Relaxed surfaces of Ba2PdGe3 (P6/mmm)

Miller indices refer to the conventional cell with roughly a = 8.7 Å, c = 4.7 Å. A slab's termination, or an adsorbate's site, needn't be the most stable one. Unless it was free, the lattice is the bulk crystal's, which may come from another functional.

A (20-21) slab with Ba4Ge6 beyond the crystal's formula (16 Ba, 24 Ge and 6 Pd atoms), relaxed in r2SCAN:
46
Lattice="8.7553 0 0 4.3777 12.414 0 0 0 25.8097" pbc="T T F"
Ge 8.755 7.544 8.096
Ge 2.206 1.253 8.19
Ge 6.55 1.253 8.19
Ba 8.755 3.94 8.291
Ba 4.378 4.07 8.393
Ba 6.644 10.184 8.384
Ba 10.867 10.184 8.384
Ge 8.755 0.327 8.839
Pd 4.378 0.4 8.907
Ge 6.625 6.661 8.896
Ge 10.886 6.661 8.896
Ge 2.155 5.009 10.819
Ge 6.6 5.009 10.819
Pd 4.378 11.166 10.825
Ge 8.755 11.309 10.881
Ba 4.378 7.745 11.279
Ba 2.155 1.609 11.528
Ba 6.601 1.609 11.528
Ba 8.755 7.784 11.469
Pd 4.378 4.299 11.849
Ge 8.755 4.293 11.924
Ge 6.527 10.491 11.893
Ge 10.984 10.491 11.893
Ge 4.378 2.75 13.886
Ge 6.527 8.967 13.916
Ge 10.984 8.967 13.916
Pd 8.755 2.744 13.961
Ba 2.223 5.434 14.282
Ba 6.532 5.434 14.282
Ba 8.755 11.674 14.341
Ba 4.378 11.712 14.53
Ge 8.755 8.148 14.929
Ge 2.223 2.034 14.991
Ge 6.533 2.034 14.991
Pd 4.378 8.291 14.984
Ge 2.247 0.382 16.913
Ge 6.508 0.382 16.913
Pd 8.755 6.643 16.903
Ge 4.378 6.716 16.971
Ba 8.755 2.973 17.417
Ba 6.644 9.273 17.426
Ba 10.867 9.273 17.426
Ba 4.378 3.103 17.519
Ge 2.172 5.79 17.62
Ge 6.583 5.79 17.62
Ge 8.755 11.914 17.714

A (20-21) slab with Ba12Ge14 beyond the crystal's formula (32 Ba, 44 Ge and 10 Pd atoms), relaxed in r2SCAN:
86
Lattice="13.1633 0 0 -5.8235 16.5139 0 0 0 25.8097" pbc="T T F"
Ge 7.251 2.493 8.118
Ge -2.422 10.799 8.104
Ge 4.214 10.837 8.057
Ge -3.83 14.88 8.142
Ba 3.015 5.669 8.342
Ba 0.876 9.698 8.329
Ba 3.899 1.275 8.434
Ba 7.382 9.704 8.376
Ba 6.021 13.638 8.402
Ba -0.519 13.766 8.396
Ba 8.865 5.44 8.545
Ba 10.333 1.28 8.573
Ge -2.616 8.578 8.911
Ge 4.127 8.559 8.885
Ge 2.67 12.541 8.887
Ge 7.069 0.2 8.965
Ge 5.726 4.187 8.962
Pd -3.967 12.542 8.992
Ge -5.356 16.49 8.969
Ge 2.447 7.859 10.729
Ge 3.977 3.673 10.834
Pd 9.083 7.833 10.831
Ge 1.11 11.989 10.83
Ge 10.602 3.733 10.857
Ge 7.697 12.004 10.904
Pd 6.197 16.126 10.875
Ge -0.317 16.158 10.931
Ba 0.783 2.544 11.43
Ba 5.848 6.725 11.365
Ba -0.738 6.763 11.372
Ba 2.942 14.941 11.368
Ba 7.326 2.57 11.524
Ba -2.112 10.892 11.525
Ba 4.406 10.851 11.456
Ba -3.523 14.98 11.577
Pd 2.563 5.542 11.764
Ge 10.634 1.419 11.92
Ge 9.153 5.555 11.888
Ge 1.1 9.681 11.851
Ge 7.714 9.664 11.862
Pd -0.282 13.83 11.926
Ge 6.266 13.839 11.89
Ge 4.063 1.425 12.004
Ge 1.123 5.046 13.806
Ge 9.196 0.916 13.922
Ge 7.715 5.052 13.89
Ge 6.26 9.146 13.919
Pd -0.355 9.155 13.884
Ge 4.812 13.321 13.948
Pd 2.623 0.928 14.045
Ge -1.737 13.304 13.959
Ba 2.886 8.005 14.233
Ba 11.024 3.901 14.286
Ba 1.475 12.093 14.285
Ba 4.403 3.927 14.38
Ba 9.585 8.044 14.442
Ba 8.12 12.134 14.353
Ba 0.101 16.221 14.438
Ba 6.678 16.259 14.445
Ge -0.32 6.827 14.879
Pd 6.329 6.859 14.935
Ge 4.829 10.981 14.905
Ge 7.747 2.738 14.953
Ge 1.21 2.798 14.976
Ge -1.747 10.996 14.98
Pd 3.443 15.152 14.979
Ge -3.084 15.125 15.081
Ge -0.54 2.284 16.848
Ge -1.883 6.271 16.845
Ge 4.719 6.495 16.84
Pd 3.33 10.442 16.818
Ge -3.308 10.444 16.922
Ge -4.765 14.426 16.924
Ge 1.979 14.406 16.899
Ba 8.017 5.191 17.237
Ba 9.485 1.031 17.265
Ba 1.287 5.196 17.376
Ba -0.118 9.218 17.414
Ba 6.505 9.347 17.408
Ba 5.144 13.281 17.434
Ba 2.171 0.802 17.468
Ba -1.513 13.287 17.48
Ge 11.099 3.978 17.692
Ge 3.193 8.105 17.668
Ge 1.785 12.186 17.705
Ge 8.312 12.148 17.753

A (20-21) slab with Ba4Ge8 beyond the crystal's formula (16 Ba, 26 Ge and 6 Pd atoms), relaxed in r2SCAN:
48
Lattice="8.7553 0 0 4.3777 12.414 0 0 0 25.8097" pbc="T T F"
Ge 4.378 7.403 7.908
Ge 8.755 7.494 7.879
Ge 2.196 1.203 8.17
Ge 6.559 1.203 8.17
Ba 4.378 3.858 8.32
Ba 8.755 3.859 8.257
Ba 6.566 10.14 8.33
Ba 10.945 10.14 8.33
Ge 8.755 0.349 8.897
Pd 4.378 0.362 8.91
Ge 6.591 6.606 8.969
Ge 10.919 6.606 8.969
Ge 2.222 4.968 10.822
Ge 6.533 4.968 10.822
Pd 4.378 11.193 10.874
Ge 8.755 11.254 10.859
Ba 8.755 7.776 11.435
Ba 2.181 1.584 11.512
Ba 6.574 1.584 11.512
Ba 4.378 7.781 11.459
Ge 8.755 4.266 11.823
Pd 4.378 4.251 11.902
Ge 6.56 10.473 11.872
Ge 10.95 10.473 11.872
Pd 8.755 2.792 13.908
Ge 6.56 8.984 13.937
Ge 10.95 8.984 13.937
Ge 4.378 2.777 13.986
Ba 2.197 5.459 14.298
Ba 6.559 5.459 14.298
Ba 4.378 11.676 14.351
Ba 8.755 11.681 14.374
Pd 4.378 8.264 14.936
Ge 2.156 2.075 14.988
Ge 6.6 2.075 14.988
Ge 8.755 8.203 14.951
Ge 2.214 0.438 16.84
Ge 6.542 0.438 16.84
Ge 4.378 6.694 16.912
Pd 8.755 6.681 16.9
Ba 8.755 3.185 17.49
Ba 6.566 9.317 17.48
Ba 10.945 9.317 17.48
Ba 4.378 3.184 17.553
Ge 2.181 5.84 17.639
Ge 6.574 5.84 17.639
Ge 8.755 11.963 17.931
Ge 4.378 12.054 17.902

A (20-21) slab with Ba4Ge6 beyond the crystal's formula (32 Ba, 48 Ge and 14 Pd atoms), relaxed in r2SCAN:
94
Lattice="13.1633 0 0 -5.8235 16.5139 0 0 0 25.8097" pbc="T T F"
Ge 4.204 10.752 8.047
Ge 7.11 2.521 8.052
Ge 0.419 2.485 8.193
Ge -0.997 6.589 8.179
Ge -2.489 10.739 8.172
Ge -3.967 14.839 8.186
Ba 3.684 1.306 8.289
Ba 0.772 9.549 8.27
Ba 10.265 1.28 8.379
Ba 8.912 5.358 8.36
Ba 2.372 5.481 8.392
Ba 7.383 9.663 8.356
Ba -0.644 13.698 8.369
Ba 5.877 13.702 8.376
Pd 2.456 14.791 8.369
Ge -2.621 8.353 8.818
Ge 0.321 0.118 8.885
Ge 6.933 0.24 8.874
Ge 5.568 4.213 8.904
Pd -1.09 4.256 8.905
Ge 4.068 8.47 8.903
Ge 2.637 12.417 8.871
Pd -4.025 12.507 8.895
Ge 3.999 3.691 10.809
Pd 9.053 7.832 10.797
Ge 2.521 7.893 10.809
Ge 1.072 11.985 10.821
Ge -0.385 16.107 10.822
Ge 10.646 3.732 10.862
Ge 7.721 12.027 10.865
Pd 6.192 16.111 10.885
Ba 5.846 6.703 11.264
Ba 2.942 14.964 11.419
Ba 0.798 2.566 11.534
Ba 7.336 2.581 11.468
Ba -0.675 6.744 11.509
Ba -2.129 10.83 11.506
Ba 4.424 10.85 11.465
Ba -3.605 15.015 11.531
Pd 2.588 5.557 11.849
Ge 4.051 1.421 11.909
Ge 10.64 1.395 11.921
Ge 9.147 5.567 11.854
Ge 1.134 9.691 11.9
Ge 7.701 9.656 11.852
Pd -0.344 13.801 11.881
Ge 6.244 13.844 11.918
Ge 1.135 5.05 13.9
Ge 7.71 5.075 13.889
Ge 6.282 9.141 13.892
Pd -0.293 9.184 13.929
Ge -1.771 13.294 13.91
Pd 2.598 0.914 13.961
Ge 9.202 0.903 13.956
Ge 4.825 13.329 13.958
Ba 4.388 3.905 14.276
Ba 11.013 3.89 14.342
Ba 2.967 7.969 14.279
Ba 8.102 12.135 14.344
Ba 1.492 12.155 14.304
Ba 0.038 16.241 14.3
Ba 9.584 8.021 14.39
Ba 6.68 16.282 14.546
Ge 7.704 2.739 14.948
Pd 6.334 6.874 14.924
Ge 4.805 10.958 14.945
Ge 1.188 2.78 15.001
Ge -0.253 6.877 14.988
Ge -1.71 11 14.988
Ge -3.158 15.091 15.001
Pd 3.473 15.152 15.013
Pd 6.277 2.215 16.904
Ge -0.381 2.258 16.906
Ge -1.747 6.23 16.936
Ge 4.865 6.352 16.925
Pd 3.388 10.478 16.914
Ge -3.275 10.568 16.939
Ge -4.705 14.515 16.907
Ge 1.984 14.631 16.992
Ba 2.814 0.99 17.417
Ba 8.084 5.191 17.431
Pd 10.07 8.193 17.441
Ba 0.006 9.287 17.441
Ba 6.65 9.282 17.433
Ba 9.437 1.112 17.45
Ba 1.502 5.165 17.521
Ba 5.143 13.321 17.453
Ba -1.409 13.436 17.54
Ge 4.767 3.986 17.617
Ge 3.33 8.146 17.624
Ge 1.852 12.246 17.638
Ge 0.36 16.396 17.63
Ge 11.24 3.949 17.758
Ge 8.322 12.233 17.762

A (20-21) slab with Ba4Ge8 beyond the crystal's formula (32 Ba, 50 Ge and 14 Pd atoms), relaxed in r2SCAN:
96
Lattice="13.1633 0 0 -5.8235 16.5139 0 0 0 25.8097" pbc="T T F"
Ge 7.058 2.591 7.923
Ge 5.548 6.604 7.947
Ge 4.208 10.666 7.934
Ge 0.381 2.468 8.162
Ge -1.035 6.592 8.197
Ge -2.476 10.744 8.191
Ge -3.962 14.836 8.158
Ba 3.621 1.315 8.254
Ba 8.847 5.465 8.335
Ba 0.756 9.513 8.275
Ba 7.413 9.559 8.333
Ba 10.254 1.322 8.353
Ba 2.181 5.414 8.35
Ba -0.637 13.699 8.354
Ba 5.907 13.658 8.354
Pd 2.425 14.779 8.362
Ge 0.29 0.098 8.85
Ge 6.926 0.309 8.871
Pd -1.124 4.251 8.906
Ge -2.567 8.385 8.912
Ge 2.677 12.362 8.89
Pd -4.01 12.508 8.902
Ge 5.483 4.292 8.955
Ge 4.056 8.36 8.977
Ge 3.929 3.76 10.819
Ge 2.51 7.792 10.841
Ge 1.09 11.97 10.807
Ge -0.381 16.134 10.782
Pd 6.154 16.095 10.836
Ge 10.617 3.751 10.86
Pd 9.119 7.86 10.894
Ge 7.72 12.001 10.851
Ba 7.321 2.622 11.446
Ba 2.926 14.956 11.391
Ba 0.766 2.578 11.503
Ba -0.697 6.736 11.546
Ba 5.882 6.717 11.481
Ba -2.119 10.845 11.527
Ba 4.437 10.81 11.456
Ba -3.581 14.991 11.487
Ge 4.027 1.432 11.822
Ge 10.603 1.404 11.864
Pd 2.551 5.534 11.934
Ge 9.155 5.567 11.89
Ge 1.12 9.669 11.86
Ge 7.711 9.668 11.886
Pd -0.345 13.811 11.872
Ge 6.231 13.813 11.861
Pd 2.636 0.937 13.876
Ge 9.194 0.904 13.92
Ge 7.747 5.067 13.946
Pd -0.292 9.174 13.938
Ge 6.296 9.171 13.949
Ge -1.757 13.316 13.95
Ge 4.815 13.317 13.924
Ge 1.159 5.039 13.988
Ba 4.421 3.893 14.307
Ba 2.944 7.994 14.322
Ba 1.482 12.14 14.282
Ba 0.06 16.249 14.264
Ba 6.644 16.267 14.328
Ba 11.029 3.849 14.364
Ba 9.6 8.028 14.419
Ba 8.089 12.175 14.354
Ge 7.733 2.72 14.95
Pd 3.407 15.125 14.916
Ge 1.258 2.711 14.991
Ge -0.257 6.851 15.028
Pd 6.372 6.89 14.974
Ge -1.728 11.014 15.003
Ge 4.806 10.984 14.959
Ge -3.147 15.192 14.968
Ge -4.693 14.624 16.832
Ge -0.297 2.179 16.855
Pd 6.311 2.22 16.903
Ge -1.74 6.162 16.939
Pd 3.373 10.477 16.908
Ge -3.314 10.623 16.919
Ge 1.93 14.599 16.897
Ge 4.896 6.373 16.959
Pd 10.101 8.205 17.448
Ba 9.502 1.006 17.475
Ba 3.005 1.057 17.459
Ba 8.096 5.148 17.456
Ba 0 9.286 17.455
Ba 6.619 9.326 17.456
Ba 5.114 13.426 17.477
Ba -1.393 13.472 17.534
Ge 4.805 4.002 17.648
Ba 1.565 5.156 17.556
Ge 1.838 12.241 17.619
Ge 0.397 16.393 17.613
Ge 3.325 8.149 17.652
Ge 11.291 3.88 17.887
Ge 8.318 12.319 17.875
Ge 6.978 16.38 17.862

A (20-21) slab with Ba12Ge16 beyond the crystal's formula (32 Ba, 46 Ge and 10 Pd atoms), relaxed in r2SCAN:
88
Lattice="8.7553 0 0 0 24.828 0 0 0 25.8097" pbc="T T F"
Ge 2.456 13.774 7.852
Ge 4.42 20.088 8.023
Ge 8.728 7.541 8.182
Ba 4.364 16.604 8.235
Ba 0.143 16.916 8.236
Ge 2.212 1.336 8.294
Ge 6.551 1.325 8.287
Ba 8.752 3.97 8.417
Ba 2.021 10.157 8.444
Ba 2.282 22.693 8.397
Ba 6.517 22.693 8.405
Ba 4.366 4.108 8.513
Ba 6.519 10.024 8.551
Ge 4.238 12.736 8.84
Ge 6.533 19.163 8.813
Ge 0.006 0.393 8.927
Ge 2.299 19.226 8.861
Pd 4.381 0.463 8.98
Ge 2.114 6.693 9.012
Ge 6.611 6.664 9.044
Ge 6.574 17.354 10.644
Ge 2.244 17.446 10.727
Pd 4.385 11.158 10.811
Ge 8.712 11.171 10.854
Pd 0.002 23.616 10.88
Ge 4.381 23.761 10.926
Ge 2.153 5.033 10.965
Ge 6.593 5.025 10.981
Ba 2.138 14.026 11.333
Ba 6.53 13.972 11.325
Ba 0.013 20.191 11.268
Ba 4.36 7.722 11.428
Ba 4.413 20.189 11.418
Ba 2.156 1.633 11.64
Ba 6.574 1.64 11.634
Ba 8.75 7.753 11.565
Pd 0.011 16.672 11.695
Ge 2.183 10.499 11.842
Ge 4.396 16.653 11.777
Ge 6.547 10.445 11.91
Ge 2.155 22.911 11.902
Ge 6.607 22.931 11.922
Pd 4.366 4.347 12.015
Ge 0.006 4.298 12.058
Pd 4.389 15.11 13.794
Ge 8.749 15.159 13.752
Ge 2.208 9.012 13.9
Ge 2.148 21.354 13.888
Ge 6.6 21.374 13.907
Ge 4.359 2.804 14.033
Ge 6.572 8.958 13.968
Pd 8.744 2.785 14.115
Ba 0.005 11.704 14.245
Ba 2.181 17.817 14.176
Ba 6.6 17.824 14.17
Ba 4.396 11.735 14.382
Ba 4.343 24.096 14.392
Ba 6.617 5.431 14.476
Ba 2.226 5.485 14.485
Ba 8.742 24.094 14.542
Ge 2.162 14.432 14.829
Ge 6.603 14.424 14.845
Ge 4.374 20.524 14.884
Pd 8.753 20.669 14.93
Ge 0.044 8.286 14.956
Pd 4.371 8.299 14.998
Ge 6.511 2.011 15.082
Ge 2.181 2.103 15.166
Ge 2.145 12.793 16.766
Ge 6.641 12.764 16.798
Pd 4.374 18.994 16.83
Ge 6.456 0.231 16.949
Ge 8.749 19.064 16.883
Ge 2.222 0.294 16.996
Ge 4.517 6.721 16.97
Ba 2.237 9.433 17.259
Ba 4.389 15.349 17.297
Ba 6.734 9.3 17.366
Ba 0.004 15.487 17.392
Ba 2.238 21.592 17.405
Ba 6.473 21.592 17.412
Ge 2.204 18.132 17.523
Ge 6.543 18.121 17.516
Ba 8.612 2.541 17.574
Ba 4.391 2.853 17.575
Ge 0.028 11.916 17.628
Ge 4.335 24.197 17.786
Ge 6.299 5.683 17.957

A (20-21) slab with Ba8Ge6 beyond the crystal's formula (32 Ba, 42 Ge and 12 Pd atoms), relaxed in r2SCAN:
86
Lattice="13.1633 0 0 -5.8235 16.5139 0 0 0 25.8097" pbc="T T F"
Ge 4.226 10.78 8.07
Ge 0.59 2.53 8.186
Ge -0.86 6.667 8.169
Ge -2.416 10.784 8.178
Ge -3.848 14.861 8.185
Ba 0.845 9.599 8.278
Ba 3.655 1.269 8.406
Ba 7.44 9.678 8.409
Ba 6.049 13.646 8.407
Ba 10.639 1.461 8.475
Ba 2.287 5.47 8.48
Ba 9.207 5.539 8.476
Ba -0.616 13.694 8.498
Ge -2.522 8.419 8.846
Ge 0.38 0.109 8.851
Pd -1.001 4.297 8.919
Ge 4.125 8.459 8.896
Pd -3.957 12.529 8.939
Ge 2.702 12.523 8.902
Ge 4.066 3.679 10.82
Pd 9.087 7.843 10.809
Ge 2.561 7.909 10.83
Ge 1.113 11.979 10.824
Pd 6.17 16.106 10.825
Ge -0.345 16.179 10.826
Ge 10.689 3.769 10.931
Ge 7.75 12.014 10.897
Ba 5.834 6.701 11.368
Ba 2.916 14.958 11.372
Ba 0.813 2.584 11.537
Ba 7.366 2.591 11.453
Ba -0.655 6.753 11.524
Ba -2.102 10.828 11.523
Ba 4.439 10.854 11.461
Ba -3.584 15.012 11.532
Pd 2.636 5.559 11.823
Ge 4.065 1.434 11.88
Ge 10.59 1.384 11.866
Ge 9.115 5.566 11.857
Ge 7.723 9.649 11.891
Ge 1.157 9.692 11.902
Pd -0.297 13.827 11.867
Ge 6.237 13.841 11.892
Ge 1.121 5.037 13.93
Ge 7.759 5.087 13.944
Ge 6.29 9.144 13.918
Pd -0.34 9.158 13.943
Ge -1.794 13.293 13.908
Ge 4.803 13.336 13.918
Pd 2.55 0.911 13.986
Ge 9.234 0.905 13.952
Ba 4.373 3.887 14.273
Ba 2.947 7.973 14.277
Ba 8.087 12.13 14.349
Ba 1.465 12.157 14.287
Ba 0.018 16.232 14.286
Ba 10.984 3.879 14.357
Ba 9.61 8.027 14.438
Ba 6.692 16.284 14.441
Ge 7.66 2.702 14.879
Ge 4.777 10.97 14.913
Ge 1.12 2.792 14.99
Ge -0.292 6.806 14.984
Pd 6.356 6.878 14.985
Ge -1.75 11.006 14.986
Ge -3.199 15.076 14.98
Pd 3.439 15.142 15.001
Pd 6.187 2.173 16.891
Ge -3.34 10.462 16.908
Pd 3.32 10.456 16.871
Ge -4.762 14.526 16.914
Ge 4.806 6.362 16.959
Ge 1.884 14.566 16.963
Ba 9.142 0.932 17.334
Ba 2.9 1 17.329
Ba 7.711 5.009 17.334
Ba -0.021 9.291 17.311
Ba 1.532 5.202 17.404
Ba 6.477 9.339 17.403
Ba 5.086 13.307 17.401
Ba -1.483 13.385 17.531
Ge 4.596 3.941 17.624
Ge 3.211 8.124 17.624
Ge 1.779 12.201 17.631
Ge 0.223 16.318 17.641
Ge 8.3 12.205 17.74

A (20-21) slab (16 Ba, 24 Ge and 8 Pd atoms), relaxed in r2SCAN:
48
Lattice="8.7553 0 0 4.3777 12.414 0 0 0 25.8097" pbc="T T F"
Ge 8.755 7.532 7.997
Ge 2.202 1.196 8.172
Ge 6.554 1.196 8.172
Ba 8.755 3.875 8.27
Ba 4.378 3.946 8.361
Pd 4.378 7.217 8.36
Ba 6.564 10.103 8.355
Ba 10.947 10.103 8.355
Pd 4.378 0.349 8.891
Ge 8.755 0.322 8.867
Ge 6.682 6.621 8.891
Ge 10.828 6.621 8.891
Ge 2.189 4.987 10.814
Ge 6.566 4.987 10.814
Ge 8.755 11.247 10.839
Pd 4.378 11.171 10.854
Ba 4.378 7.744 11.408
Ba 2.17 1.592 11.508
Ba 6.586 1.592 11.508
Ba 8.755 7.773 11.468
Pd 4.378 4.257 11.883
Ge 8.755 4.282 11.879
Ge 6.552 10.482 11.882
Ge 10.959 10.482 11.882
Ge 4.378 2.761 13.931
Pd 8.755 2.786 13.927
Ge 6.552 8.975 13.927
Ge 10.959 8.975 13.927
Ba 2.208 5.451 14.302
Ba 6.547 5.451 14.302
Ba 8.755 11.684 14.341
Ba 4.378 11.713 14.401
Ge 2.189 2.056 14.995
Ge 6.567 2.056 14.995
Ge 8.755 8.21 14.971
Pd 4.378 8.286 14.955
Ge 2.305 0.422 16.918
Ge 6.451 0.422 16.918
Ge 4.378 6.721 16.943
Pd 8.755 6.694 16.918
Ba 8.755 3.097 17.449
Pd 4.378 12.24 17.449
Ba 4.378 3.168 17.54
Ba 6.564 9.354 17.455
Ba 10.947 9.354 17.455
Ge 2.176 5.847 17.637
Ge 6.579 5.847 17.637
Ge 8.755 11.925 17.813

A (20-21) slab with Ba8Ge10 beyond the crystal's formula (16 Ba, 22 Ge and 4 Pd atoms), relaxed in r2SCAN:
42
Lattice="8.7553 0 0 4.3777 12.414 0 0 0 25.8097" pbc="T T F"
Ge 6.761 1.405 7.982
Ge 8.77 7.667 8.106
Ba 8.733 4.174 8.369
Ba 4.511 4.463 8.372
Ba 10.812 10.283 8.468
Ba 6.566 10.177 8.565
Ge 8.624 0.451 8.947
Ge 10.899 6.754 8.897
Ge 6.658 6.8 8.977
Ge 2.191 4.974 10.785
Ge 6.614 5.043 10.87
Pd 4.391 11.203 10.856
Ge 8.726 11.221 10.902
Ba 4.374 7.765 11.384
Ba 2.154 1.584 11.457
Ba 6.507 1.641 11.463
Ba 8.788 7.759 11.506
Pd 4.38 4.301 11.853
Ge 8.781 4.257 11.913
Ge 6.553 10.462 11.921
Ge 10.949 10.538 11.88
Ge 4.352 2.786 13.897
Ge 6.561 8.919 13.929
Ge 10.957 8.995 13.889
Pd 8.753 2.742 13.957
Ba 6.626 5.402 14.346
Ba 8.722 11.698 14.304
Ba 2.224 5.459 14.353
Ba 4.382 11.692 14.426
Ge 6.519 2 14.94
Ge 8.785 8.236 14.908
Ge 2.186 2.069 15.025
Pd 4.364 8.254 14.954
Ge 6.475 0.243 16.832
Ge 2.233 0.289 16.913
Ge 4.509 6.592 16.862
Ba 10.945 9.28 17.245
Ba 6.699 9.174 17.342
Ba 8.622 2.58 17.438
Ba 4.4 2.869 17.441
Ge 8.741 11.79 17.703
Ge 6.372 5.638 17.828

A (20-21) slab with Ba4 beyond the crystal's formula (20 Ba, 24 Ge and 8 Pd atoms), relaxed in r2SCAN:
52
Lattice="8.7553 0 0 4.3777 12.414 0 0 0 28.8061" pbc="T T F"
Ge 2.186 1.556 8.186
Ge 6.569 1.556 8.186
Ba 8.755 4.043 8.433
Ba 6.581 10.654 8.421
Ba 10.93 10.654 8.421
Ba 4.378 3.992 8.616
Pd 4.378 0.599 8.934
Ge 8.755 0.593 8.865
Pd 4.378 11.217 10.771
Ge 8.755 11.295 10.842
Ge 2.153 5.072 10.913
Ge 6.603 5.072 10.913
Ba 8.755 7.809 11.333
Ba 4.378 7.702 11.412
Ba 2.17 1.629 11.555
Ba 6.586 1.629 11.555
Ge 6.544 10.495 11.82
Ge 10.967 10.495 11.82
Pd 4.378 4.31 11.944
Ge 8.755 4.321 11.942
Ge 6.573 8.96 13.82
Ge 10.938 8.96 13.82
Ge 4.378 2.78 14.002
Pd 8.755 2.751 13.987
Ba 2.189 5.467 14.403
Ba 6.566 5.467 14.403
Ba 4.378 11.674 14.403
Ba 8.755 11.674 14.403
Pd 4.378 8.183 14.819
Ge 8.755 8.155 14.804
Ge 2.195 1.975 14.986
Ge 6.56 1.975 14.986
Ge 4.378 6.614 16.864
Pd 8.755 6.624 16.862
Ge 2.166 0.44 16.986
Ge 6.589 0.44 16.986
Ba 6.547 9.305 17.251
Ba 10.963 9.305 17.251
Ba 8.755 3.232 17.394
Ba 4.378 3.125 17.474
Ge 2.225 5.863 17.893
Ge 6.53 5.863 17.893
Pd 4.378 12.132 18.035
Ge 8.755 12.054 17.964
Ge 4.378 10.342 19.941
Pd 8.755 10.335 19.872
Ba 8.755 6.942 20.19
Ba 2.203 0.28 20.385
Ba 6.552 0.28 20.385
Ba 4.378 6.891 20.374
Ge 6.564 9.378 20.62
Ge 10.947 9.378 20.62

A (20-21) slab with Ba12Ge12 beyond the crystal's formula (20 Ba, 24 Ge and 4 Pd atoms), relaxed in r2SCAN:
48
Lattice="8.7553 0 0 4.3777 12.414 0 0 0 28.8115" pbc="T T F"
Ge 8.755 11.688 8.142
Ba 8.755 8.273 8.391
Ba 4.378 8.657 8.352
Ba 2.261 1.695 8.675
Ba 6.494 1.695 8.675
Ge 6.638 10.798 9.001
Ge 10.873 10.798 9.001
Ge 6.584 8.95 10.829
Ge 10.927 8.95 10.829
Ge 4.378 2.719 10.96
Ba 2.231 5.517 11.403
Ba 6.524 5.517 11.403
Ba 4.378 11.737 11.507
Ba 8.755 11.685 11.567
Pd 4.378 8.184 11.786
Ge 8.755 8.139 11.851
Ge 2.194 1.982 11.97
Ge 6.561 1.982 11.97
Ge 4.378 6.642 13.794
Pd 8.755 6.582 13.814
Ge 2.195 0.448 13.991
Ge 6.561 0.448 13.991
Ba 4.378 3.152 14.406
Ba 8.755 3.152 14.406
Ba 6.566 9.359 14.406
Ba 10.944 9.359 14.406
Ge 2.195 5.855 14.821
Ge 6.561 5.855 14.821
Pd 4.378 12.135 14.998
Ge 8.755 12.075 15.018
Ge 2.194 4.321 16.841
Ge 6.561 4.321 16.841
Pd 8.755 10.533 17.026
Ge 4.378 10.579 16.961
Ba 4.378 7.033 17.244
Ba 8.755 6.98 17.304
Ba 2.231 0.786 17.408
Ba 6.524 0.786 17.408
Ge 4.378 3.585 17.852
Ge 6.549 9.768 17.982
Ge 10.961 9.768 17.982
Ge 6.495 7.92 19.811
Ge 11.016 7.92 19.811
Ba 2.261 4.608 20.136
Ba 6.494 4.608 20.136
Ba 4.378 10.444 20.421
Ba 8.755 10.06 20.459
Ge 4.378 7.029 20.669
